Relaxed surfaces of Nd4Si4O5N6 (P213)

Miller indices refer to the conventional cell with roughly a = 10.2 Å. A slab's termination, or an adsorbate's site, needn't be the most stable one. Unless it was free, the lattice is the bulk crystal's, which may come from another functional.

A (110) slab (48 N, 32 Nd, 40 O and 32 Si atoms), relaxed in r2SCAN:
152
Lattice="10.1743 0 0 0 14.3886 0 0 0 29.7059" pbc="T T F"
N 0.231 11.371 7.848
Nd 1.331 13.528 7.787
N 3.556 0.195 7.949
N 2.255 9.085 7.933
O 2.89 11.581 8.04
O 9.11 13.656 8.17
N 7.299 11.389 8.304
Nd 4.946 12.829 8.336
Si 2.174 7.524 8.38
O 3.714 6.991 8.487
Nd 4.615 9.405 8.509
Si 1.573 10.583 8.492
Si 8.916 12.01 8.471
N 8.806 4.629 8.978
N 1.016 6.594 9.044
Si 3.127 0.96 9.396
Si 8.654 3.037 9.416
O 7.301 2.201 9.502
O 5.464 4.429 9.469
Nd 6.846 6.093 9.522
N 2.493 2.574 9.569
Nd 3.232 4.786 9.598
Si 10.05 5.501 9.816
O 1.784 14.345 9.874
N 9.851 2.099 10.017
O 4.66 10.915 10.03
O 6.205 8.512 10.137
N 1.433 10.369 10.221
O 6.172 13.248 10.238
N 9.171 12.117 10.272
Nd 8.522 0.069 10.428
Nd 7.05 10.933 10.55
Si 1.11 2.824 10.564
N 4.278 0.844 10.685
N 0.949 4.548 10.741
O 9.049 6.51 10.714
Si 0.159 11.174 11.074
Nd 5.683 2.701 11.151
Nd 0.658 8.105 11.322
Si 5.295 14.055 11.391
N 5.874 6.396 11.668
Si 5.955 8.113 11.773
N 9.419 9.873 11.778
O 4.016 4.334 11.859
Nd 3.209 10.886 11.902
Nd 1.944 0.051 12.163
N 6.596 0.438 12.218
O 1.302 2.375 12.178
O 0.969 12.035 12.275
N 4.242 13.047 12.282
N 4.616 8.943 12.427
O 9.769 0.081 12.488
O 7.56 3.627 12.617
Si 4.787 5.554 12.7
N 7.289 8.418 12.808
Nd 1.759 4.696 13.05
Nd 8.111 6.157 13.071
O 0.295 6.636 13.088
Si 8.381 9.689 13.103
O 2.081 8.837 13.174
O 7.455 11.11 13.181
N 3.436 6.427 13.292
Si 3.552 8.116 13.508
Nd 9.382 2.023 13.764
Nd 9.297 12.613 13.823
Si 6.507 0.554 13.917
N 5.692 4.99 14.037
Si 4.147 13.151 13.978
Si 6.716 3.63 14.096
N 5.944 2.137 14.31
O 3.842 11.552 14.367
N 2.833 14.135 14.44
O 7.985 0.199 14.631
N 9.166 9.563 14.597
Nd 5.757 10.05 14.683
N 5.481 13.849 14.773
N 0.394 4.136 14.933
Nd 0.67 7.936 15.023
O 2.898 3.398 15.075
N 4.079 8.423 15.109
N 7.92 3.851 15.266
O 8.93 6.434 15.338
N 0.857 1.46 15.396
Si 1.629 14.356 15.61
Si 9.234 4.834 15.728
N 0.605 12.995 15.669
Si 1.42 3.043 15.789
Nd 4.295 1.575 15.942
Nd 4.21 5.372 15.883
Si 8.639 9.87 16.198
N 8.523 11.558 16.413
O 2.368 6.876 16.525
O 7.169 9.149 16.532
Si 3.294 8.297 16.603
O 5.383 11.35 16.618
Nd 3.024 11.829 16.634
Nd 6.846 13.29 16.656
N 2.202 9.567 16.898
Si 9.874 12.431 17.006
O 2.472 14.358 17.089
O 4.682 3.516 17.218
N 9.703 9.043 17.279
N 9.329 4.939 17.424
O 6.056 5.951 17.431
O 6.389 1.222 17.528
N 1.509 3.159 17.488
Nd 7.031 3.546 17.543
Nd 8.296 7.1 17.804
O 9.103 13.651 17.847
N 4.332 8.112 17.928
Si 0.868 9.873 17.933
N 0.787 11.59 18.038
Si 0.208 3.931 18.315
Nd 5.745 9.881 18.384
Nd 0.595 0.896 18.555
Si 5.246 6.812 18.632
N 9.365 2.753 19.021
O 3.962 11.476 18.992
N 6.036 13.437 18.965
Si 6.197 0.773 19.142
Nd 1.963 7.052 19.156
Nd 3.435 3.528 19.278
N 4.084 5.869 19.434
O 1.085 4.738 19.468
N 6.52 7.616 19.485
O 1.118 9.474 19.569
N 4.764 1.498 19.689
O 9.747 7.071 19.676
O 6.872 3.64 19.832
Si 4.963 12.485 19.89
N 7.581 1.023 20.137
Nd 8.319 13.2 20.108
O 2.214 1.396 20.204
Nd 1.759 11.893 20.184
O 0.377 13.557 20.237
Si 3.567 0.56 20.29
Si 8.214 2.637 20.31
N 6.104 11.392 20.662
N 3.719 13.357 20.728
Si 3.828 5.975 21.235
Si 6.661 7.403 21.214
Nd 9.702 8.581 21.197
O 8.801 10.995 21.218
Si 7.262 10.462 21.326
Nd 10.033 5.156 21.37
N 2.212 6.596 21.402
O 4.023 4.33 21.536
O 7.977 6.404 21.666
N 8.643 3.402 21.757
N 7.342 8.901 21.773
Nd 6.418 4.457 21.919
N 5.318 6.614 21.858

A (210) slab (72 N, 48 Nd, 60 O and 48 Si atoms), relaxed in r2SCAN with the first 92 atoms held:
228
Lattice="10.1743 0 0 0 22.7504 0 0 0 29.5729" pbc="T T F"
O 9.786 18.374 11.991
Si 9.218 8.241 12.094
O 8.961 9.892 12.146
O 9.129 2.385 12.293
Nd 4.277 8.867 12.31
Nd 0.733 11.508 12.312
N 9.241 13.22 12.428
O 1.214 20.618 12.471
O 6.301 4.407 12.552
N 4.154 11.806 12.595
Nd 5.82 13.518 12.711
Nd 9.365 16.159 12.713
O 4.042 22.64 12.73
O 3.873 15.133 12.877
Si 4.131 16.785 12.929
O 4.699 6.652 13.032
N 5.909 1.89 13.214
N 1.579 6.251 13.2
Nd 0.81 3.661 13.274
O 7.802 21.689 13.419
N 2.785 17.665 13.528
Si 6.54 18.396 13.483
Nd 7.003 6.532 13.563
O 2.373 10.008 13.572
N 9.353 7.853 13.763
Si 4.828 0.77 13.915
Si 6.043 3.458 13.905
O 6.132 8.886 13.919
Nd 9.441 19.781 13.863
Si 3.359 11.332 14.014
Si 8.721 12.99 14.047
N 5.447 17.156 13.952
Nd 1.778 22.64 13.991
O 7.994 17.808 14.064
Si 0.26 6.62 14.238
O 7.268 12.173 14.168
N 6.02 19.829 14.271
Nd 8.258 1.257 14.39
N 9.505 5.183 14.375
O 0.388 1.754 14.613
N 2.302 12.516 14.605
N 0.67 16.127 14.591
Nd 8.396 9.895 14.676
N 8.596 14.546 14.74
Si 6.815 21.248 14.744
N 3.508 1.379 14.832
N 4.728 4.054 14.815
N 9.815 11.871 14.758
Si 1.728 17.428 14.829
Nd 3.309 6.03 14.897
N 7.389 3.409 14.968
O 5.475 14.171 14.96
N 5.757 22.549 14.982
N 4.418 10.742 15.197
Nd 3.171 14.668 15.183
Si 5.347 9.306 15.334
N 0.933 18.847 15.302
O 2.181 3.752 15.405
Si 3.634 2.935 15.526
O 2.907 20.867 15.509
Si 8.447 4.593 15.559
Nd 6.865 16.036 15.582
N 0.359 21.52 15.621
O 1.045 7.039 15.654
Si 0.956 12.467 15.668
Si 9.915 15.155 15.658
Nd 4.354 18.894 15.71
N 4.266 8.073 15.81
O 7.46 5.917 16
Nd 1.916 9.394 16.009
N 7.872 21.01 16.045
Si 1.453 20.28 16.09
O 2.715 16.986 16.153
Nd 5.897 12.264 16.299
N 6.666 9.674 16.373
N 0.822 14.035 16.359
O 9.786 9.274 16.541
Si 9.218 21.891 16.644
O 8.961 0.792 16.696
O 9.129 16.036 16.843
Nd 0.733 2.408 16.862
Nd 4.277 22.517 16.86
N 9.241 4.119 16.978
O 1.214 11.518 17.021
N 4.154 2.706 17.145
O 6.301 18.058 17.102
Nd 5.82 4.417 17.261
Nd 9.365 7.059 17.263
O 4.042 13.54 17.28
O 3.873 6.033 17.427
Si 4.131 7.685 17.479
O 4.699 20.302 17.582
Nd 4.208 18.106 7.862
N 4.334 20.698 8.105
O 3.871 1.451 8.198
Nd 5.557 22.466 8.245
O 3.842 9.01 8.25
O 6.588 13.719 8.339
O 4.647 16.098 8.501
Si 4.227 2.949 8.576
N 1.456 15.155 8.629
N 5.861 3.241 8.693
N 5.914 11.01 8.78
Nd 0.814 13 8.797
O 7.985 7.954 8.93
Si 6.66 4.616 9.111
O 2.556 18.934 9.148
Nd 6.932 15.727 9.224
N 3.192 3.97 9.27
Si 4.81 9.836 9.269
N 9.084 16.881 9.252
O 6.076 18.212 9.336
Nd 1.899 9.123 9.418
Si 6.05 12.603 9.376
Si 3.372 20.396 9.477
O 7.26 21.308 9.523
O 8.118 4.188 9.598
N 6.075 6.054 9.591
O 0.226 10.761 9.63
Si 0.152 15.749 9.578
Nd 9.315 6.166 9.749
N 9.416 14.232 9.841
Nd 7.99 10.335 9.891
Si 6.814 7.567 10.045
Si 8.627 22.017 9.974
Nd 8.449 18.855 10.129
N 2.345 21.605 10.089
N 8.672 0.885 10.192
Nd 3.267 15.199 10.151
N 0.915 2.514 10.258
N 4.663 13.182 10.253
N 9.791 20.931 10.302
O 5.441 0.546 10.394
Si 1.887 3.84 10.366
N 5.746 8.809 10.376
N 3.509 10.442 10.36
N 1.144 5.344 10.593
N 7.284 12.43 10.638
Nd 3.02 0.988 10.675
O 2.106 12.757 10.841
Si 5.325 18.463 10.817
N 4.36 19.882 10.807
Nd 6.929 2.269 11.018
O 2.95 7.347 11.006
Si 3.63 12.044 10.977
Si 8.385 13.645 11.034
O 0.983 16.197 11.026
Si 10.003 1.557 11.092
N 0.374 7.88 11.094
Si 0.994 21.536 11.118
Nd 4.348 5.342 11.231
N 4.31 17.174 11.267
Nd 1.916 18.445 11.447
N 7.876 7.284 11.452
O 7.415 14.993 11.5
Si 1.521 6.704 11.558
N 0.828 0.36 11.804
O 2.808 3.612 11.806
N 6.683 18.78 11.827
Nd 5.795 21.307 11.853
Nd 0.708 17.369 17.72
N 1.596 19.895 17.746
O 7.895 12.313 17.767
N 5.915 15.565 17.769
Si 6.608 9.221 18.015
O 2.328 0.933 18.073
N 2.789 8.641 18.121
Nd 7.003 20.23 18.126
Nd 9.435 10.583 18.342
N 9.397 21.502 18.305
Si 3.297 2.281 18.539
N 5.461 8.045 18.479
Si 4.916 14.368 18.48
Si 6.081 17.139 18.455
O 6.07 22.478 18.547
Si 8.717 3.881 18.596
O 8.037 8.578 18.567
Nd 1.842 13.657 18.555
O 7.193 3.168 18.732
N 9.447 18.794 18.766
Si 0.238 20.213 18.756
N 2.197 3.495 18.935
Nd 8.107 14.938 18.898
N 6.231 10.581 18.98
N 8.596 5.483 19.213
N 0.659 7.117 19.197
Si 6.974 12.086 19.207
O 0.354 15.38 19.179
N 9.75 2.743 19.32
N 6.002 13.411 19.315
N 4.704 17.745 19.271
Nd 8.354 0.727 19.422
N 3.585 15.041 19.381
Nd 3.361 19.821 19.444
Si 1.727 8.358 19.528
N 7.432 17.071 19.484
Si 3.54 16.659 19.599
N 4.329 1.693 19.731
Nd 2.903 5.59 19.682
Nd 4.228 9.759 19.824
O 5.313 5.164 19.943
Si 5.24 0.176 19.995
N 0.988 9.871 19.982
O 3.031 11.737 19.975
O 2.173 17.368 20.05
Si 8.459 18.279 20.096
Si 0.963 3.323 20.197
Nd 6.986 6.802 20.155
O 0.989 20.464 20.237
Nd 1.845 0.198 20.349
Si 9.897 6.089 20.304
N 8.279 11.955 20.303
N 3.996 21.794 20.321
O 7.643 19.741 20.425
Si 1.573 11.309 20.462
O 2.898 7.971 20.643
Nd 5.901 2.925 20.776
N 0.827 4.916 20.793
N 6.543 0.77 20.943
N 0.774 12.684 20.88
Si 9.314 12.977 20.997
O 9.734 22.577 21.072
O 1.5 2.206 21.234
O 8.929 6.916 21.322
Nd 0.47 16.21 21.328
O 8.958 14.475 21.375
N 9.421 17.977 21.468
Nd 9.295 20.569 21.711

A (111) slab (96 N, 64 Nd, 80 O and 64 Si atoms), relaxed in r2SCAN with the first 114 atoms held:
304
Lattice="14.3886 0 0 0 24.9218 0 0 0 27.2682" pbc="T T F"
Si 0.493 3.464 11.555
N 13.853 4.84 11.608
N 3.27 9.577 11.608
Si 9.948 10.302 11.555
N 11.654 10.504 11.608
Si 3.948 11.156 11.555
Si 7.687 15.925 11.555
N 6.659 17.301 11.608
N 10.465 22.038 11.608
Si 2.753 22.763 11.555
N 4.459 22.965 11.608
Si 11.143 23.617 11.555
Nd 6.103 1.533 11.801
Nd 10.009 4.519 11.801
Nd 5.47 6.409 11.801
O 0 8.307 11.779
Nd 13.298 13.994 11.801
Nd 2.815 16.98 11.801
Nd 12.665 18.869 11.801
O 7.194 20.768 11.779
Nd 1.67 6.377 11.89
Nd 11.882 7.826 11.89
Nd 0.837 10.718 11.89
Nd 8.864 18.838 11.89
Nd 4.688 20.287 11.89
Nd 8.031 23.179 11.89
Si 9.638 1.411 11.954
Si 3.597 3.409 11.954
Si 8.348 7.641 11.954
Si 2.443 13.872 11.954
Si 10.791 15.87 11.954
Si 1.154 20.102 11.954
O 0 0 12.279
O 7.194 12.461 12.279
O 0.119 2.703 12.997
O 9.475 11.006 12.997
O 4.794 11.213 12.997
O 7.314 15.163 12.997
O 2.281 23.467 12.997
O 11.988 23.674 12.997
Nd 1.927 1.05 13.167
Nd 12.515 1.144 13.167
O 11.34 5.914 13.176
O 3.597 6.864 13.176
Nd 7.14 10.267 13.167
O 13.84 12.144 13.176
Nd 9.122 13.511 13.167
Nd 5.321 13.605 13.167
O 4.146 18.374 13.176
O 10.791 19.325 13.176
Nd 14.334 22.727 13.167
O 6.645 24.605 13.176
N 9.637 1.625 13.634
N 3.783 3.302 13.634
N 8.163 7.533 13.634
N 2.443 14.086 13.634
N 10.978 15.763 13.634
N 0.968 19.994 13.634
Nd 13.306 4.778 13.978
Nd 3.597 9.134 13.978
Nd 11.874 11.009 13.978
Nd 6.112 17.239 13.978
Nd 10.791 21.595 13.978
Nd 4.679 23.47 13.978
O 6.391 2.308 14.113
O 9.194 4.381 14.113
O 5.997 5.772 14.113
O 13.586 14.769 14.113
O 2 16.842 14.113
O 13.192 18.233 14.113
O 1.316 5.703 14.308
O 11.475 8.469 14.308
O 1.597 10.749 14.308
O 8.511 18.164 14.308
O 4.281 20.93 14.308
O 8.791 23.21 14.308
Si 4.808 2.37 14.648
Si 9.932 2.979 14.648
Si 6.843 7.112 14.648
Si 12.002 14.831 14.648
Si 2.737 15.439 14.648
Si 14.037 19.573 14.648
N 4.132 0.803 14.71
N 11.627 3.177 14.71
N 5.824 8.48 14.71
N 11.327 13.264 14.71
N 4.432 15.638 14.71
N 13.018 20.941 14.71
Nd 7.977 0.514 14.948
Nd 3.651 5.296 14.948
Nd 9.955 6.651 14.948
Nd 0.782 12.975 14.948
Nd 10.846 17.757 14.948
Nd 2.761 19.112 14.948
N 13.526 6.845 15.244
N 1.697 8.292 15.244
N 13.553 9.785 15.244
N 6.332 19.306 15.244
N 8.892 20.753 15.244
N 6.359 22.246 15.244
N 1.496 0.649 15.485
N 13.079 0.971 15.485
Si 0.844 6.827 15.452
Si 12.685 8.316 15.452
Si 0.86 9.778 15.452
N 7.008 10.841 15.485
N 8.69 13.109 15.485
N 5.885 13.432 15.485
Si 8.038 19.288 15.452
Si 5.491 20.777 15.452
Si 8.054 22.239 15.452
N 14.202 23.302 15.485
Nd 7.194 4.154 15.746
Nd 0 16.615 15.746
N 0.637 3.302 7.649
N 2.538 22.687 7.659
N 11.191 23.822 7.66
Nd 6.448 0.446 8.346
Nd 4.268 6.562 8.336
Nd 13.708 12.938 8.325
Nd 3.505 18.038 8.34
Nd 11.585 19.241 8.328
O 2.064 0.485 8.44
Nd 10.813 5.312 8.352
O 6.652 10.506 8.434
O 13.789 22.899 8.435
O 12.885 1.567 8.465
O 8.688 6.839 8.519
O 9.271 13.122 8.498
O 1.435 13.904 8.533
O 5.543 13.948 8.545
O 11.354 16.615 8.461
O 1.555 19.187 8.548
O 8.624 1.515 8.557
O 4.149 4.25 8.574
Si 4.953 10.511 8.634
Si 13.771 2.923 8.722
Si 12.176 22.957 8.729
Si 2.831 23.982 8.722
Nd 2.322 2.686 8.933
N 4.422 8.906 8.945
N 11.681 11.69 8.875
N 5.6 16.778 8.85
N 4.52 24.215 8.943
Nd 10.85 0.665 8.962
N 12.718 4.278 8.966
N 11.572 21.354 8.986
Nd 1.155 21.574 8.975
Si 10.102 11.927 9.144
Nd 3.518 12.995 9.117
N 13.596 15.078 9.228
Si 6.109 15.287 9.185
N 1.73 16.666 9.235
N 6.383 2.664 9.293
N 8.892 4.253 9.262
N 6.254 5.641 9.265
Nd 7.941 8.859 9.35
Nd 9.763 15.25 9.333
N 13.477 18.035 9.251
Si 7.965 5.699 9.518
Si 0.951 15.163 9.547
Si 12.668 16.533 9.495
Si 8.123 2.706 9.576
Si 5.449 4.077 9.585
N 1.514 9.087 9.64
N 13.069 9.256 9.612
Si 0.781 18.142 9.577
N 7.106 19.116 9.616
N 8.71 21.421 9.627
N 14.298 6.677 9.658
N 5.835 21.676 9.658
Nd 14.383 0.013 9.867
Nd 7.093 12.409 9.926
Si 0.041 8.31 9.987
Si 7.21 20.776 9.999
Si 13.259 5.454 10.113
Si 3.092 8.756 10.093
Si 12.504 10.702 10.114
Si 6.074 17.948 10.111
Si 10.268 21.209 10.128
Si 5.283 23.187 10.109
N 0.229 2.445 10.231
N 9.155 11.018 10.166
N 4.977 11.444 10.232
N 7.415 14.912 10.162
N 1.985 23.508 10.236
N 12.173 23.902 10.238
O 13.734 11.94 10.339
O 4.405 18.416 10.343
O 11.58 6.061 10.354
O 3.394 7.056 10.351
O 10.621 19.435 10.353
O 6.612 24.348 10.351
N 12.121 16.497 11.122
N 8.341 2.291 11.222
N 4.967 4.175 11.229
N 8.235 6.162 11.158
N 1.134 14.679 11.184
N 1.108 18.52 11.205
O 10.721 14.238 11.28
O 6.946 8.506 11.397
N 9.586 8.652 11.397
N 2.64 12.272 11.403
O 3.849 14.645 11.361
N 9.298 16.441 11.395
O 14.101 20.809 11.44
N 2.443 21.061 11.435
N 9.833 24.735 11.443
O 3.653 1.809 11.47
O 11.011 2.291 11.483
N 2.11 4.063 11.478
Si 3.116 0.477 16.048
Si 7.201 12.468 15.996
Si 14.377 24.897 15.963
Si 12.421 2.457 16.076
N 5.027 3.249 16.1
N 7.489 6.538 16.148
Si 6.022 9.543 16.087
Si 10.309 12.914 16.085
Si 5.239 14.936 16.061
N 1.849 15.135 16.083
N 12.206 15.642 16.149
N 0.304 18.963 16.131
Si 13.234 21.982 16.076
N 9.136 2.795 16.189
O 13.677 3.628 16.342
O 10.672 11.266 16.267
O 6.442 16.046 16.31
O 11.647 22.488 16.302
O 4.402 10.004 16.361
O 3.498 23.822 16.367
O 3.552 18.227 16.943
O 11.211 18.821 16.904
O 6.863 0.296 16.954
O 10.821 5.866 17.09
N 1.171 6.498 17.085
N 12.129 8.267 17.096
N 1.021 10.211 17.075
N 2.192 12.755 17.149
N 8.371 18.788 17.072
N 4.966 20.719 17.096
N 8.322 22.753 17.077
N 3.149 4.486 17.344
N 3.161 1.561 17.394
Si 2.609 14.404 17.431
N 4.305 14.515 17.424
N 9.887 16.5 17.425
N 2.216 20.557 17.356
N 9.52 0.327 17.463
Si 9.909 1.979 17.531
N 11.588 2.243 17.535
Si 4.027 3.004 17.457
Si 7.664 7.564 17.549
N 9.31 8.083 17.487
N 6.659 8.926 17.525
N 10.592 13.761 17.516
Si 11.159 15.37 17.527
Si 0.593 20.03 17.478
N 13.931 21.355 17.49
Nd 0.942 2.287 17.556
Nd 13.349 5.634 17.575
Nd 4.573 12.132 17.588
O 0.045 0.093 17.672
Nd 2.712 8.699 17.682
O 7.121 12.437 17.676
Nd 8.92 10.449 17.766
Nd 12.498 10.591 17.789
Nd 8.04 15.065 17.822
Nd 6.125 18.092 17.841
Si 9.768 18.175 17.81
Si 3.699 19.86 17.812
Nd 10.121 21.222 17.838
Nd 1.779 22.868 17.775
Si 8.171 24.253 17.83
Nd 11.745 24.373 17.769
Si 10.844 7.461 17.895
Nd 5.375 23.031 17.866
O 7.104 4.15 18.012
O 0.025 16.583 18.013
Si 2.048 5.491 18.145
Si 1.477 11.513 18.055
Nd 9.168 4.886 18.494
Nd 12.652 18.179 18.627
O 0.058 12.096 18.708
Nd 2.214 17.484 18.724
Nd 6.893 1.746 18.768
O 0.823 4.575 18.784
Nd 5.311 5.394 18.753
Nd 14.031 14.524 18.751
O 1.961 14.978 18.841
O 9.168 2.653 18.894
O 4.866 3.135 18.901
O 7.388 6.588 18.868
O 2.764 10.815 18.864
O 12.081 15.704 18.88
O 0.444 19.086 18.854
O 3.066 6.552 18.952
O 10.741 10.39 18.968
O 7.083 16.52 19.019
O 3.538 22.931 19.007
O 10.895 22.865 19.009
N 4.02 18.942 19.211
N 10.429 18.938 19.183
N 7.21 24.407 19.231

A (110) slab (48 N, 32 Nd, 40 O and 32 Si atoms), relaxed in r2SCAN:
152
Lattice="10.1743 0 0 0 14.3886 0 0 0 29.7594" pbc="T T F"
Si 5.098 6.884 7.698
Nd 5.952 9.877 8.162
N 5.954 13.561 8.176
Si 6.068 0.813 8.393
N 7.681 1.235 8.451
Nd 1.764 7.416 8.46
O 4.239 11.343 8.455
N 4.093 5.872 8.608
N 6.352 7.57 8.604
O 1.14 5.054 8.68
O 1.136 9.671 8.845
Nd 2.764 3.67 8.906
N 4.853 1.751 9.027
O 9.872 7.309 9.105
Si 4.894 12.684 9.197
O 7.808 10.845 9.26
O 0.256 13.494 9.346
Si 8.263 2.493 9.391
Nd 1.817 11.758 9.449
O 7.419 3.869 9.512
Nd 8.199 13.336 9.451
O 2.358 1.619 9.887
N 3.588 13.539 9.891
N 9.846 2.675 10.018
Si 3.79 0.843 10.08
Nd 9.461 5.317 10.116
Si 4.057 6.104 10.324
Si 6.494 7.659 10.318
Nd 9.496 9.187 10.275
N 6.028 9.338 10.55
N 5.881 12.173 10.538
N 2.79 7.223 10.603
Si 6.869 10.824 10.743
O 3.754 4.529 10.863
N 8.694 1.981 11.014
O 7.93 7.298 11.012
Nd 0.622 0.674 11.106
Nd 5.848 3.026 11.243
N 5.397 6.684 11.206
N 0.421 11.383 11.429
O 2.934 10.66 11.505
N 4.41 1.17 11.651
O 8.833 13.502 11.732
Si 1.723 7.257 11.925
N 0.752 5.881 12.049
N 7.941 10.854 12.024
N 0.889 8.721 12.052
Nd 4.364 8.873 12.346
Si 1.474 10.327 12.259
Si 9.234 11.977 12.255
Nd 4.277 12.677 12.28
Si 8.678 2.699 12.634
N 8.669 4.39 12.58
O 2.388 14.227 12.923
Si 3.421 1.18 13.04
O 5.476 4.23 13.149
Nd 6.908 6.143 13.069
O 7.241 2.062 13.161
Nd 3.181 4.79 13.235
N 2.453 2.538 13.319
Si 9.96 5.27 13.32
O 2.734 7.255 13.322
N 9.916 1.891 13.477
O 4.727 10.771 13.668
O 6.17 13.149 13.76
O 6.302 8.508 13.927
N 1.619 10.515 13.945
N 9.388 12.212 13.949
Nd 8.422 0.014 14.133
Si 1.019 2.759 14.226
O 9.122 6.454 14.168
Nd 7.037 10.844 14.264
N 4.39 0.885 14.416
N 0.831 4.459 14.413
Nd 0.714 8.088 14.722
Si 0.291 11.193 14.793
Nd 5.801 2.704 15.038
Si 5.379 13.987 14.966
N 5.918 6.332 15.346
N 9.478 9.906 15.343
Si 6.106 8.032 15.533
Nd 1.95 14.336 15.495
O 4.035 4.337 15.591
Nd 3.335 10.778 15.626
N 6.706 0.276 15.814
O 1.215 2.284 15.832
N 4.301 12.968 15.81
O 1.083 12.031 16
O 9.814 0.02 16.091
N 4.829 8.901 16.282
O 7.821 3.536 16.438
Si 4.873 5.522 16.439
N 7.54 8.253 16.44
Nd 8.268 6.001 16.524
O 0.389 6.561 16.611
O 2.154 8.729 16.599
Nd 1.821 4.648 16.69
Si 8.509 9.611 16.72
O 7.475 10.953 16.837
Si 3.591 8.092 17.125
N 3.582 6.402 17.179
Nd 9.451 1.918 17.414
Si 6.561 0.464 17.501
Nd 9.364 12.503 17.48
Si 4.147 13.203 17.504
N 5.976 2.07 17.707
N 5.839 4.91 17.711
N 2.854 14.326 17.735
Si 6.81 3.534 17.834
O 3.745 11.678 18.028
N 9.498 9.621 18.108
O 8.021 0.131 18.254
N 5.508 13.797 18.33
Nd 0.761 7.765 18.516
N 0.31 4.108 18.554
O 2.843 3.494 18.747
N 3.607 8.81 18.746
Nd 5.709 10.117 18.653
O 8.841 6.263 18.896
Si 1.782 14.356 19.017
N 0.941 1.453 19.21
N 7.877 3.569 19.156
N 0.794 13.007 19.221
Si 1.407 3.132 19.442
Si 9.144 4.688 19.435
Nd 4.409 1.605 19.484
Nd 4.374 5.474 19.643
N 4.759 8.117 19.741
Si 8.877 9.948 19.679
O 7.446 9.173 19.872
N 8.675 11.641 19.868
O 2.332 6.923 20.247
Nd 3.112 11.844 20.309
Nd 6.904 13.423 20.311
Si 3.176 8.298 20.369
O 5.343 11.686 20.413
O 2.72 14.335 20.5
Si 9.981 12.496 20.563
O 4.785 3.482 20.655
N 9.941 9.04 20.733
O 6.223 1.12 20.914
Nd 7.851 7.121 20.853
O 6.227 5.737 21.08
N 1.265 3.221 21.155
N 9.18 4.919 21.151
Nd 6.851 3.375 21.3
N 2.594 9.557 21.309
O 9.326 13.837 21.304
Si 0.981 9.979 21.367
Nd 0.865 0.914 21.597
N 0.867 11.619 21.583
Si 0.011 3.907 22.061
